Relaxed structures: I-42m Cu2HgGeS4(001) on P4/nmm WO3(001)

1 cell of Cu2HgGeS4(001) on 1 of WO3(001), with [100] along [100]; the film is strained by −3.4% and −3.4% in the plane and +4.8% along its normal. The learned potential PET-MAD placed the film on the substrate, for up to three pairs of terminations. DFT then relaxed up to 6 Å on each side of the interface, with the rest of the substrate held and the rest of the film rigid, and the same atoms of each slab alone.

The interface (10 Cu, 5 Ge, 5 Hg, 36 O, 20 S and 12 W atoms), relaxed in r2SCAN+rVV10:
88
Lattice="5.3025 0 0 0 5.3025 0 0 0 64" pbc="T T F"
O 0 2.65 6.628
W 0.006 2.653 8.313
O 1.351 1.299 8.587
O 3.949 1.298 8.589
O 1.346 4.006 8.578
O 3.942 3.998 8.578
W 2.656 0.001 9.004
O 5.3 2.655 10.636
O 2.653 5.3 10.721
W 0 2.651 12.39
O 1.326 1.326 12.647
O 3.977 1.326 12.647
O 1.326 3.977 12.647
O 3.977 3.977 12.647
W 2.651 0 12.903
O 0 2.651 14.557
O 2.651 0 14.656
W 0 2.651 16.31
O 1.326 1.326 16.567
O 3.977 1.326 16.567
O 1.326 3.977 16.567
O 3.977 3.977 16.567
W 2.651 0 16.824
O 0 2.651 18.478
O 2.651 0 18.577
W 0 2.651 20.231
O 1.326 1.326 20.487
O 3.977 1.326 20.487
O 1.326 3.977 20.487
O 3.977 3.977 20.487
W 2.651 0 20.744
O 0 2.651 22.398
O 2.651 0 22.497
W 0 2.651 24.151
O 1.326 1.326 24.408
O 3.977 1.326 24.408
O 1.326 3.977 24.408
O 3.977 3.977 24.408
W 2.652 0 24.69
O 5.3 2.654 26.329
O 2.659 0 26.447
W 0.01 2.651 28.051
O 1.31 1.355 28.466
O 4.011 1.351 28.473
O 1.307 3.961 28.46
O 4.01 3.955 28.49
W 2.664 5.298 28.698
O 2.631 0.015 30.424
Cu 1.433 0.717 31.858
S 2.42 2.58 32.331
S 5.147 4.626 32.338
Hg 3.759 0.919 33.659
Ge 1.11 3.565 33.827
S 5.204 2.323 35.262
S 2.328 4.786 35.279
Cu 1.121 0.913 36.528
Cu 3.774 3.56 36.5
S 2.576 2.11 37.802
S 4.975 5.01 37.803
Ge 3.778 0.909 39.27
Hg 1.128 3.563 39.275
S 4.979 2.106 40.739
S 2.577 5.015 40.74
Cu 1.125 0.909 42.01
Cu 3.777 3.559 42.007
S 2.324 2.359 43.274
S 5.228 4.762 43.273
Hg 3.779 0.911 44.746
Ge 1.126 3.561 44.741
S 5.228 2.364 46.211
S 2.327 4.757 46.209
Cu 1.125 0.908 47.478
Cu 3.776 3.561 47.481
S 2.576 2.11 48.744
S 4.975 5.01 48.745
Ge 3.778 0.909 50.212
Hg 1.128 3.563 50.217
S 4.979 2.106 51.68
S 2.577 5.015 51.682
Cu 1.126 0.911 52.947
Cu 3.778 3.559 52.959
S 2.336 2.339 54.205
S 5.216 4.786 54.201
Ge 1.124 3.562 55.644
Hg 3.777 0.909 55.767
S 5.111 2.557 57.157
S 2.432 4.574 57.157
Cu 1.116 0.911 57.328

The strained slab of I-42m Cu2HgGeS4(001) alone (10 Cu, 5 Ge, 5 Hg and 20 S atoms), relaxed in r2SCAN+rVV10:
40
Lattice="5.3025 0 0 0 5.3025 0 0 0 38.4" pbc="T T F"
Cu 1.143 0.927 6.62
S 2.46 2.568 6.771
S 5.13 4.586 6.771
Hg 3.797 0.928 8.195
Ge 1.145 3.578 8.29
S 5.242 2.357 9.735
S 2.353 4.798 9.733
Cu 1.145 0.923 11.005
Cu 3.796 3.575 10.987
S 2.595 2.127 12.261
S 4.994 5.027 12.262
Ge 3.796 0.926 13.729
Hg 1.147 3.579 13.734
S 4.997 2.123 15.197
S 2.596 5.032 15.198
Cu 1.144 0.926 16.469
Cu 3.796 3.576 16.466
S 2.342 2.376 17.733
S 5.247 4.778 17.732
Hg 3.798 0.928 19.204
Ge 1.145 3.578 19.2
S 5.247 2.38 20.669
S 2.346 4.774 20.668
Cu 1.144 0.925 21.936
Cu 3.795 3.578 21.94
S 2.595 2.127 23.203
S 4.994 5.027 23.204
Ge 3.796 0.926 24.671
Hg 1.147 3.579 24.675
S 4.997 2.123 26.139
S 2.596 5.032 26.14
Cu 1.145 0.928 27.406
Cu 3.797 3.575 27.417
S 2.355 2.356 28.663
S 5.235 4.803 28.66
Ge 1.143 3.579 30.103
Hg 3.796 0.926 30.225
S 5.13 2.574 31.615
S 2.451 4.591 31.616
Cu 1.135 0.928 31.786
